Relaxed point defects in NiSi (Pmmn)

Each is one defect in a periodic cell, named by the atoms that it adds and removes. Nearby atoms may have rearranged, and its site needn't be the most stable one. Unless it was free, the lattice is the bulk crystal's, which may come from another functional.

Al in place of one Ni atom (AlNi31Si32), relaxed in r2SCAN:
64
Lattice="0 0 -9.3382 5.926 -6.5439 4.6691 -5.926 -6.5439 -4.6691" pbc="T T T"
Al -5.185 -5.726 -13.39
Si -2.202 -9.022 -10.934
Si -5.185 -5.726 -10.946
Si -2.224 -5.726 -10.94
Ni -3.698 -7.367 -10.063
Ni -3.698 -4.085 -10.063
Ni -5.185 -5.726 -8.664
Ni -2.242 -8.981 -8.615
Ni 0.741 -9.005 -8.59
Ni -2.218 -5.726 -8.605
Ni 0.741 -5.726 -8.604
Ni 0.741 -2.447 -8.59
Si -0.832 -10.536 -7.687
Si -3.696 -7.367 -7.739
Si -0.739 -7.359 -7.732
Si -3.696 -4.085 -7.739
Si -0.739 -4.092 -7.732
Si -5.185 -5.726 -6.445
Si -2.243 -8.974 -6.265
Si 0.741 -8.988 -6.265
Si 3.724 -8.974 -6.265
Si -2.237 -5.726 -6.268
Si 0.741 -5.726 -6.278
Si 3.719 -5.726 -6.268
Si -2.243 -2.478 -6.265
Si 0.741 -2.464 -6.265
Ni -0.746 -10.629 -5.394
Ni -0.737 -7.35 -5.398
Ni 2.219 -7.35 -5.398
Ni -3.765 -7.337 -5.388
Ni -0.737 -4.102 -5.398
Ni 2.219 -4.102 -5.398
Ni -0.746 -0.823 -5.394
Ni -2.203 -9.015 -3.946
Ni 0.741 -8.997 -3.933
Ni 3.684 -9.015 -3.946
Ni -2.261 -5.726 -3.935
Ni 0.741 -5.726 -3.937
Ni 3.742 -5.726 -3.935
Ni 0.741 -2.455 -3.933
Ni -2.203 -2.437 -3.946
Si -0.748 -10.629 -3.07
Si -0.743 -7.351 -3.065
Si 2.224 -7.351 -3.065
Si -0.743 -4.1 -3.065
Si 2.224 -4.1 -3.065
Si -3.612 -7.46 -3.018
Si 5.094 -7.46 -3.018
Si -3.612 -3.992 -3.018
Si 0.741 -8.978 -1.604
Si 0.741 -5.726 -1.604
Si 3.705 -5.726 -1.601
Si 0.741 -2.474 -1.604
Ni -0.679 -10.659 -0.719
Ni 2.161 -10.659 -0.719
Ni -0.737 -7.361 -0.731
Ni 2.218 -7.361 -0.731
Ni -0.737 -4.091 -0.731
Ni 2.218 -4.091 -0.731
Ni -0.679 -0.793 -0.719
Ni 3.699 -5.726 0.733
Si 2.22 -7.359 1.607
Si 5.178 -7.367 1.599
Si 2.22 -4.092 1.607

Al in place of one Si atom (AlNi32Si31), relaxed in r2SCAN:
64
Lattice="0 0 -9.3382 5.926 -6.5439 4.6691 -5.926 -6.5439 -4.6691" pbc="T T T"
Ni -5.185 -5.726 -13.326
Si -2.215 -9.009 -10.945
Al -5.185 -5.726 -10.938
Si -2.28 -5.726 -10.943
Ni -3.671 -7.416 -10.05
Ni -2.207 -9.015 -8.598
Ni 0.741 -8.955 -8.615
Ni -5.185 -5.726 -8.569
Ni -2.253 -5.726 -8.604
Ni 0.741 -5.726 -8.609
Ni 0.741 -2.497 -8.615
Ni -2.207 -2.437 -8.598
Si -0.709 -10.628 -7.74
Si -3.714 -7.377 -7.734
Si -0.754 -7.35 -7.734
Si -0.754 -4.102 -7.734
Si -0.709 -0.824 -7.74
Si -2.23 -8.986 -6.276
Si 0.741 -9.004 -6.272
Si 3.711 -8.986 -6.276
Si -5.185 -5.726 -6.28
Si -2.24 -5.726 -6.274
Si 0.741 -5.726 -6.276
Si 3.722 -5.726 -6.274
Si -2.23 -2.465 -6.276
Si 0.741 -2.448 -6.272
Ni -0.773 -10.579 -5.381
Ni 2.255 -10.579 -5.381
Ni -3.716 -7.376 -5.406
Ni -0.743 -7.356 -5.402
Ni 2.224 -7.356 -5.402
Ni -0.743 -4.096 -5.402
Ni 2.224 -4.096 -5.402
Ni -0.773 -0.872 -5.381
Ni -2.238 -8.981 -3.929
Ni 0.741 -8.972 -3.934
Ni -2.239 -5.726 -3.946
Ni 0.741 -5.726 -3.938
Ni 3.721 -5.726 -3.946
Ni -2.238 -2.471 -3.929
Ni 0.741 -2.48 -3.934
Si -0.731 -10.619 -3.065
Si 2.212 -10.619 -3.065
Si -3.735 -7.368 -3.071
Si -0.757 -7.347 -3.063
Si 2.239 -7.347 -3.063
Si -0.757 -4.105 -3.063
Si 2.239 -4.105 -3.063
Si -0.731 -0.833 -3.065
Si 0.741 -8.966 -1.605
Si 0.741 -5.726 -1.606
Si 3.762 -5.726 -1.605
Si 0.741 -2.486 -1.605
Ni -0.729 -10.619 -0.737
Ni 2.21 -10.619 -0.737
Ni -0.767 -7.343 -0.734
Ni 2.249 -7.343 -0.734
Ni -0.767 -4.109 -0.734
Ni 2.249 -4.109 -0.734
Ni -0.729 -0.833 -0.737
Ni 3.734 -5.726 0.734
Si 2.191 -10.628 1.598
Si 2.236 -7.35 1.604
Si 2.236 -4.102 1.604

Be in place of one Ni atom (BeNi31Si32), relaxed in r2SCAN:
64
Lattice="0 0 -9.3382 5.926 -6.5439 4.6691 -5.926 -6.5439 -4.6691" pbc="T T T"
Be -5.185 -5.726 -13.377
Si -5.185 -5.726 -11.005
Si -2.212 -9.013 -10.938
Si -2.234 -5.726 -10.942
Ni -3.712 -7.366 -10.071
Ni -2.22 -9.002 -8.612
Ni 0.741 -8.98 -8.594
Ni -5.185 -5.726 -8.649
Ni -2.237 -5.726 -8.605
Ni 0.741 -5.726 -8.604
Ni -2.22 -2.45 -8.612
Ni 0.741 -2.472 -8.594
Si -0.754 -10.591 -7.711
Si -3.705 -7.37 -7.738
Si -0.75 -7.353 -7.73
Si -0.75 -4.098 -7.73
Si -0.754 -0.861 -7.711
Si -5.185 -5.726 -6.368
Si -2.233 -8.983 -6.269
Si 0.741 -8.975 -6.266
Si 3.714 -8.983 -6.269
Si -2.249 -5.726 -6.267
Si 0.741 -5.726 -6.276
Si 3.73 -5.726 -6.267
Si -2.233 -2.469 -6.269
Si 0.741 -2.477 -6.266
Ni -0.732 -10.629 -5.402
Ni 2.214 -10.629 -5.402
Ni -3.785 -7.32 -5.375
Ni -0.744 -7.348 -5.396
Ni 2.226 -7.348 -5.396
Ni -0.744 -4.104 -5.396
Ni 2.226 -4.104 -5.396
Ni -0.732 -0.822 -5.402
Ni -2.225 -8.994 -3.943
Ni 0.741 -8.989 -3.932
Ni -2.267 -5.726 -3.935
Ni 0.741 -5.726 -3.935
Ni 3.748 -5.726 -3.935
Ni -2.225 -2.458 -3.943
Ni 0.741 -2.463 -3.932
Si -0.739 -10.626 -3.069
Si 2.221 -10.626 -3.069
Si -0.752 -7.351 -3.063
Si 2.234 -7.351 -3.063
Si -0.752 -4.101 -3.063
Si 2.234 -4.101 -3.063
Si -0.739 -0.826 -3.069
Si -3.69 -7.405 -3.041
Si 0.741 -8.977 -1.6
Si 0.741 -5.726 -1.604
Si 3.715 -5.726 -1.604
Si 0.741 -2.475 -1.6
Ni -0.66 -10.675 -0.705
Ni 2.141 -10.675 -0.705
Ni -0.748 -7.357 -0.731
Ni 2.23 -7.357 -0.731
Ni -0.748 -4.095 -0.731
Ni 2.23 -4.095 -0.731
Ni -0.66 -0.776 -0.705
Ni 3.718 -5.726 0.733
Si 2.236 -10.591 1.628
Si 2.232 -7.353 1.608
Si 2.232 -4.098 1.608

Be in place of one Si atom (BeNi32Si31), relaxed in r2SCAN:
64
Lattice="0 0 -9.3382 5.926 -6.5439 4.6691 -5.926 -6.5439 -4.6691" pbc="T T T"
Ni -5.185 -5.726 -13.323
Be -5.185 -5.726 -10.961
Si -2.233 -8.988 -10.939
Si -2.33 -5.726 -10.939
Ni -3.729 -7.387 -10.063
Ni -2.199 -9.016 -8.596
Ni 0.741 -8.951 -8.613
Ni -5.185 -5.726 -8.613
Ni -2.264 -5.726 -8.605
Ni 0.741 -5.726 -8.606
Ni 0.741 -2.501 -8.613
Ni -2.199 -2.436 -8.596
Si -0.659 -10.664 -7.718
Si -3.723 -7.377 -7.744
Si -0.761 -7.349 -7.734
Si -0.761 -4.103 -7.734
Si -0.659 -0.788 -7.718
Si -2.212 -9.007 -6.27
Si 0.741 -8.99 -6.269
Si 3.693 -9.007 -6.27
Si -5.185 -5.726 -6.294
Si -2.254 -5.726 -6.274
Si 0.741 -5.726 -6.274
Si 3.736 -5.726 -6.274
Si 0.741 -2.462 -6.269
Si -2.212 -2.444 -6.27
Ni -0.715 -10.609 -5.394
Ni 2.197 -10.609 -5.394
Ni -3.719 -7.382 -5.408
Ni -0.754 -7.35 -5.4
Ni 2.235 -7.35 -5.4
Ni -0.754 -4.102 -5.4
Ni 2.235 -4.102 -5.4
Ni -0.715 -0.843 -5.394
Ni -2.245 -8.98 -3.927
Ni 0.741 -8.961 -3.931
Ni -2.259 -5.726 -3.943
Ni 0.741 -5.726 -3.935
Ni 3.74 -5.726 -3.943
Ni 0.741 -2.491 -3.931
Si -0.721 -10.618 -3.075
Si 2.203 -10.618 -3.075
Si -0.772 -7.343 -3.061
Si 2.253 -7.343 -3.061
Si -0.772 -4.109 -3.061
Si 2.253 -4.109 -3.061
Si -0.721 -0.833 -3.075
Si -3.786 -7.332 -3.049
Si 0.741 -8.959 -1.604
Si 0.741 -5.726 -1.607
Si 3.812 -5.726 -1.6
Si 0.741 -2.492 -1.604
Ni -0.725 -10.613 -0.739
Ni 2.207 -10.613 -0.739
Ni -0.771 -7.336 -0.734
Ni 2.252 -7.336 -0.734
Ni -0.771 -4.116 -0.734
Ni 2.252 -4.116 -0.734
Ni -0.725 -0.838 -0.739
Ni 3.681 -9.016 0.742
Ni 3.745 -5.726 0.733
Si 2.14 -10.664 1.62
Si 2.243 -7.349 1.604
Si 2.243 -4.103 1.604

P in place of one Ni atom (Ni31PSi32), relaxed in r2SCAN:
64
Lattice="0 0 -9.3382 5.926 -6.5439 4.6691 -5.926 -6.5439 -4.6691" pbc="T T T"
P -5.185 -5.726 -13.045
Si -2.243 -8.972 -10.965
Si -2.182 -5.726 -10.957
Si -2.243 -2.48 -10.965
Si -5.185 -5.726 -10.806
Ni -3.69 -7.337 -10.074
Ni -3.69 -4.115 -10.074
Ni -2.261 -8.97 -8.621
Ni 0.741 -9.021 -8.613
Ni -5.185 -5.726 -8.556
Ni -2.203 -5.726 -8.604
Ni 0.741 -5.726 -8.617
Ni 0.741 -2.43 -8.613
Si -0.832 -10.603 -7.747
Si -0.721 -7.378 -7.748
Si -3.69 -7.339 -7.722
Si -3.69 -4.113 -7.722
Si -0.721 -4.074 -7.748
Si -2.202 -9.024 -6.296
Si 0.741 -9.04 -6.293
Si -2.205 -5.726 -6.263
Si 0.741 -5.726 -6.286
Si 3.687 -5.726 -6.263
Si 0.741 -2.412 -6.293
Si -5.185 -5.726 -6.183
Ni -0.754 -10.659 -5.405
Ni -3.584 -7.413 -5.428
Ni -0.707 -7.39 -5.421
Ni 2.189 -7.39 -5.421
Ni -0.707 -4.062 -5.421
Ni 2.189 -4.062 -5.421
Ni -3.584 -4.039 -5.428
Ni -2.183 -9.026 -3.952
Ni 3.665 -9.026 -3.952
Ni -2.183 -2.426 -3.952
Ni 0.741 -9.051 -3.933
Ni -2.091 -5.726 -3.941
Ni 0.741 -5.726 -3.946
Ni 3.573 -5.726 -3.941
Ni 0.741 -2.401 -3.933
Si -0.755 -10.657 -3.053
Si -3.613 -7.393 -3.078
Si -0.696 -7.389 -3.07
Si 2.177 -7.389 -3.07
Si 5.094 -7.393 -3.078
Si -3.613 -4.059 -3.078
Si -0.696 -4.063 -3.07
Si 2.177 -4.063 -3.07
Si 0.741 -9.069 -1.584
Si 3.724 -8.972 -1.627
Si 0.741 -5.726 -1.602
Si 3.663 -5.726 -1.619
Si 0.741 -2.383 -1.584
Ni -0.861 -10.583 -0.759
Ni -0.724 -7.374 -0.739
Ni 2.206 -7.374 -0.739
Ni 5.172 -7.337 -0.735
Ni -0.724 -4.078 -0.739
Ni 2.206 -4.078 -0.739
Ni 3.684 -5.726 0.735
Si 2.202 -7.378 1.59
Si 5.171 -7.339 1.616
Si 2.202 -4.074 1.59
Ni 5.066 -7.413 3.911

P in place of one Si atom (Ni32PSi31), relaxed in r2SCAN:
64
Lattice="0 0 -9.3382 5.926 -6.5439 4.6691 -5.926 -6.5439 -4.6691" pbc="T T T"
Ni -5.185 -5.726 -13.242
Si -2.223 -8.991 -10.943
P -5.185 -5.726 -10.922
Si -2.165 -5.726 -10.942
Si -2.223 -2.46 -10.943
Ni -3.707 -7.329 -10.085
Ni -3.707 -4.123 -10.085
Ni -2.235 -8.982 -8.613
Ni 0.741 -9.037 -8.6
Ni -5.185 -5.726 -8.608
Ni -2.192 -5.726 -8.609
Ni 0.741 -5.726 -8.603
Ni -2.235 -2.47 -8.613
Ni 0.741 -2.415 -8.6
Si -0.782 -10.624 -7.735
Si -0.726 -7.373 -7.732
Si -3.694 -7.346 -7.733
Si -3.694 -4.106 -7.733
Si -0.726 -4.079 -7.732
Si -2.221 -9.004 -6.274
Si 0.741 -9.002 -6.274
Si -5.185 -5.726 -6.258
Si -2.204 -5.726 -6.274
Si 0.741 -5.726 -6.271
Si 3.685 -5.726 -6.274
Si 0.741 -2.449 -6.274
Ni -0.737 -10.667 -5.416
Ni -3.69 -7.352 -5.399
Ni -0.739 -7.368 -5.399
Ni 2.22 -7.368 -5.399
Ni -3.69 -4.1 -5.399
Ni -0.739 -4.083 -5.399
Ni 2.22 -4.083 -5.399
Ni -2.21 -9.014 -3.944
Ni 0.741 -9.023 -3.941
Ni -2.212 -5.726 -3.929
Ni 0.741 -5.726 -3.94
Ni 3.693 -5.726 -3.929
Ni 0.741 -2.429 -3.941
Si -0.75 -10.65 -3.064
Si -3.663 -7.371 -3.066
Si -0.724 -7.376 -3.068
Si 2.205 -7.376 -3.068
Si 5.144 -7.371 -3.066
Si -3.663 -4.08 -3.066
Si -0.724 -4.076 -3.068
Si 2.205 -4.076 -3.068
Si 0.741 -9.028 -1.606
Si 3.705 -8.991 -1.605
Si 0.741 -5.726 -1.606
Si 3.646 -5.726 -1.604
Si 0.741 -2.424 -1.606
Ni -0.755 -10.644 -0.73
Ni -0.712 -7.379 -0.731
Ni 2.194 -7.379 -0.731
Ni 5.189 -7.329 -0.747
Ni -0.712 -4.073 -0.731
Ni 2.194 -4.073 -0.731
Ni 3.716 -8.982 0.725
Ni 3.674 -5.726 0.729
Si 2.208 -7.373 1.606
Si 5.176 -7.346 1.605
Si 2.208 -4.079 1.606
Ni 5.171 -7.352 3.939

Ga in place of one Ni atom (GaNi31Si32), relaxed in r2SCAN:
64
Lattice="0 0 -9.3382 5.926 -6.5439 4.6691 -5.926 -6.5439 -4.6691" pbc="T T T"
Ga -5.185 -5.726 -13.353
Si -2.193 -9.03 -10.932
Si -5.185 -5.726 -10.918
Si -2.218 -5.726 -10.947
Si -2.193 -2.422 -10.932
Ni -3.703 -7.357 -10.079
Ni -3.703 -4.095 -10.079
Ni -2.265 -8.964 -8.618
Ni 0.741 -9.004 -8.591
Ni -5.185 -5.726 -8.646
Ni -2.22 -5.726 -8.608
Ni 0.741 -5.726 -8.606
Ni 0.741 -2.448 -8.591
Si -0.873 -10.519 -7.696
Si -3.703 -7.354 -7.734
Si -0.738 -7.359 -7.734
Si -3.703 -4.098 -7.734
Si -0.738 -4.092 -7.734
Si -5.185 -5.726 -6.419
Si -2.251 -8.966 -6.263
Si 0.741 -9 -6.276
Si -2.222 -5.726 -6.268
Si 0.741 -5.726 -6.28
Si 3.704 -5.726 -6.268
Si -2.251 -2.486 -6.263
Si 0.741 -2.452 -6.276
Ni -0.741 -10.639 -5.409
Ni -0.728 -7.36 -5.402
Ni 2.209 -7.36 -5.402
Ni -3.752 -7.332 -5.377
Ni -0.728 -4.092 -5.402
Ni 2.209 -4.092 -5.402
Ni -2.179 -9.032 -3.949
Ni 0.741 -9.012 -3.935
Ni 3.661 -9.032 -3.949
Ni -2.214 -5.726 -3.935
Ni 0.741 -5.726 -3.94
Ni 3.696 -5.726 -3.935
Ni -2.179 -2.42 -3.949
Ni 0.741 -2.44 -3.935
Si -0.742 -10.642 -3.065
Si -0.725 -7.36 -3.065
Si 2.207 -7.36 -3.065
Si -0.725 -4.091 -3.065
Si 2.207 -4.091 -3.065
Si -3.572 -7.477 -3.027
Si 5.053 -7.477 -3.027
Si -3.572 -3.975 -3.027
Si 0.741 -8.987 -1.601
Si 0.741 -5.726 -1.602
Si 3.7 -5.726 -1.609
Si 0.741 -2.465 -1.601
Ni -0.692 -10.663 -0.708
Ni 2.174 -10.663 -0.708
Ni -0.736 -7.363 -0.731
Ni 2.217 -7.363 -0.731
Ni 5.185 -7.357 -0.74
Ni -0.736 -4.089 -0.731
Ni 2.217 -4.089 -0.731
Ni -0.692 -0.789 -0.708
Ni 3.701 -5.726 0.73
Si 2.22 -7.359 1.604
Si 5.184 -7.354 1.604
Si 2.22 -4.092 1.604

Ga in place of one Si atom (GaNi32Si31), relaxed in r2SCAN:
64
Lattice="0 0 -9.3382 5.926 -6.5439 4.6691 -5.926 -6.5439 -4.6691" pbc="T T T"
Ni -5.185 -5.726 -13.325
Si -2.212 -9.01 -10.947
Ga -5.185 -5.726 -10.921
Si -2.242 -5.726 -10.944
Ni -3.645 -7.414 -10.053
Ni -3.645 -4.038 -10.053
Ni -2.209 -9.012 -8.6
Ni 0.741 -8.983 -8.612
Ni -5.185 -5.726 -8.563
Ni -2.227 -5.726 -8.604
Ni 0.741 -5.726 -8.608
Ni 0.741 -2.468 -8.612
Ni -2.209 -2.44 -8.6
Si -0.73 -10.632 -7.737
Si -3.705 -7.367 -7.735
Si -0.742 -7.36 -7.734
Si -0.742 -4.092 -7.734
Si -0.73 -0.82 -7.737
Si -2.232 -8.985 -6.278
Si 0.741 -9.018 -6.27
Si 3.714 -8.985 -6.278
Si -5.185 -5.726 -6.277
Si -2.224 -5.726 -6.275
Si 0.741 -5.726 -6.276
Si 3.705 -5.726 -6.275
Si -2.232 -2.466 -6.278
Si 0.741 -2.434 -6.27
Ni -0.799 -10.582 -5.384
Ni -3.705 -7.368 -5.406
Ni -0.737 -7.363 -5.403
Ni 2.218 -7.363 -5.403
Ni -0.737 -4.089 -5.403
Ni 2.218 -4.089 -5.403
Ni -2.235 -8.984 -3.931
Ni 0.741 -8.99 -3.936
Ni -2.225 -5.726 -3.944
Ni 0.741 -5.726 -3.939
Ni 3.707 -5.726 -3.944
Ni -2.235 -2.468 -3.931
Ni 0.741 -2.461 -3.936
Si -0.739 -10.629 -3.066
Si 2.221 -10.629 -3.066
Si -3.714 -7.363 -3.068
Si -0.745 -7.357 -3.066
Si 2.226 -7.357 -3.066
Si -0.745 -4.095 -3.066
Si 2.226 -4.095 -3.066
Si -0.739 -0.823 -3.066
Si 0.741 -8.987 -1.606
Si 0.741 -5.726 -1.605
Si 3.723 -5.726 -1.606
Si 0.741 -2.464 -1.606
Ni -0.739 -10.628 -0.737
Ni 2.221 -10.628 -0.737
Ni -0.751 -7.356 -0.734
Ni 2.232 -7.356 -0.734
Ni 5.127 -7.414 -0.714
Ni -0.751 -4.096 -0.734
Ni 2.232 -4.096 -0.734
Ni -0.739 -0.824 -0.737
Ni 3.709 -5.726 0.734
Si 2.212 -10.632 1.601
Si 2.224 -7.36 1.604
Si 2.224 -4.092 1.604

Bi in place of one Ni atom (BiNi31Si32), relaxed in r2SCAN:
64
Lattice="0 0 -9.3382 5.926 -6.5439 4.6691 -5.926 -6.5439 -4.6691" pbc="T T T"
Bi -5.185 -5.726 -13.337
Si -2.185 -5.726 -10.954
Si -2.204 -9.011 -10.932
Si -2.204 -2.441 -10.932
Si -5.185 -5.726 -10.765
Ni -3.699 -7.331 -10.091
Ni -3.699 -4.121 -10.091
Ni 0.741 -9.04 -8.594
Ni -2.335 -8.905 -8.625
Ni -5.185 -5.726 -8.613
Ni -2.192 -5.726 -8.612
Ni 0.741 -5.726 -8.609
Ni 0.741 -2.412 -8.594
Si -1.007 -10.443 -7.7
Si -0.718 -7.373 -7.744
Si -3.691 -7.33 -7.715
Si -3.691 -4.122 -7.715
Si -0.718 -4.078 -7.744
Si -5.185 -5.726 -6.471
Si -2.24 -8.985 -6.263
Si 0.741 -9.035 -6.289
Si -2.172 -5.726 -6.267
Si 0.741 -5.726 -6.281
Si 3.653 -5.726 -6.267
Si 0.741 -2.417 -6.289
Ni -0.745 -10.665 -5.422
Ni -3.589 -7.408 -5.393
Ni -0.708 -7.381 -5.413
Ni 2.189 -7.381 -5.413
Ni -0.708 -4.071 -5.413
Ni 2.189 -4.071 -5.413
Ni -3.589 -4.043 -5.393
Ni -2.109 -9.09 -3.956
Ni 3.591 -9.09 -3.956
Ni -2.109 -2.362 -3.956
Ni 0.741 -9.054 -3.935
Ni -2.115 -5.726 -3.923
Ni 0.741 -5.726 -3.944
Ni 3.597 -5.726 -3.923
Ni 0.741 -2.398 -3.935
Si -0.677 -7.384 -3.064
Si 2.159 -7.384 -3.064
Si -0.677 -4.068 -3.064
Si 2.159 -4.068 -3.064
Si -0.753 -10.666 -3.046
Si -3.438 -7.552 -3.03
Si 4.919 -7.552 -3.03
Si -3.438 -3.899 -3.03
Si 0.741 -9.047 -1.587
Si 3.686 -9.011 -1.593
Si 0.741 -5.726 -1.596
Si 3.667 -5.726 -1.615
Si 0.741 -2.405 -1.587
Ni 5.181 -7.331 -0.753
Ni -0.855 -10.587 -0.724
Ni -0.71 -7.377 -0.73
Ni 2.191 -7.377 -0.73
Ni -0.71 -4.074 -0.73
Ni 2.191 -4.074 -0.73
Ni 3.673 -5.726 0.726
Si 2.2 -7.373 1.595
Si 5.173 -7.33 1.624
Si 2.2 -4.078 1.595
Ni 5.071 -7.408 3.945

Bi in place of one Si atom (BiNi32Si31), relaxed in r2SCAN:
64
Lattice="0 0 -9.3382 5.926 -6.5439 4.6691 -5.926 -6.5439 -4.6691" pbc="T T T"
Ni -5.185 -5.726 -13.362
Si -2.175 -9.048 -10.96
Si -2.175 -2.404 -10.96
Bi -5.185 -5.726 -10.877
Si -2.113 -5.726 -10.95
Ni -3.524 -7.461 -10.052
Ni -3.524 -3.991 -10.052
Ni -2.235 -8.995 -8.605
Ni 0.741 -9.039 -8.604
Ni -2.171 -5.726 -8.605
Ni 0.741 -5.726 -8.609
Ni 0.741 -2.413 -8.604
Ni -5.185 -5.726 -8.447
Si -0.851 -10.575 -7.763
Si -0.716 -7.376 -7.736
Si -3.681 -7.349 -7.724
Si -3.681 -4.103 -7.724
Si -0.716 -4.076 -7.736
Si 0.741 -9.032 -6.273
Si -2.27 -8.948 -6.291
Si -2.181 -5.726 -6.275
Si 0.741 -5.726 -6.275
Si 3.663 -5.726 -6.275
Si 0.741 -2.419 -6.273
Si -5.185 -5.726 -6.241
Ni -0.92 -10.535 -5.383
Ni -0.721 -7.378 -5.405
Ni 2.202 -7.378 -5.405
Ni -3.681 -7.345 -5.399
Ni -3.681 -4.106 -5.399
Ni -0.721 -4.074 -5.405
Ni 2.202 -4.074 -5.405
Ni -2.209 -9 -3.936
Ni 0.741 -9.034 -3.947
Ni 3.691 -9 -3.936
Ni -2.179 -5.726 -3.938
Ni 0.741 -5.726 -3.946
Ni 3.66 -5.726 -3.938
Ni -2.209 -2.451 -3.936
Ni 0.741 -2.418 -3.947
Si -0.764 -10.647 -3.055
Si -3.594 -7.421 -3.094
Si -0.702 -7.38 -3.072
Si 2.183 -7.38 -3.072
Si 5.076 -7.421 -3.094
Si -0.702 -4.072 -3.072
Si 2.183 -4.072 -3.072
Si -3.594 -4.031 -3.094
Si 0.741 -9.034 -1.607
Si 3.656 -9.048 -1.622
Si 0.741 -5.726 -1.602
Si 3.594 -5.726 -1.612
Si 0.741 -2.418 -1.607
Ni -0.763 -10.65 -0.73
Ni 5.006 -7.461 -0.714
Ni -0.713 -7.388 -0.733
Ni 2.195 -7.388 -0.733
Ni -0.713 -4.064 -0.733
Ni 2.195 -4.064 -0.733
Ni 3.653 -5.726 0.733
Si 2.197 -7.376 1.603
Si 5.162 -7.349 1.615
Si 2.197 -4.076 1.603
Ni 5.163 -7.345 3.939
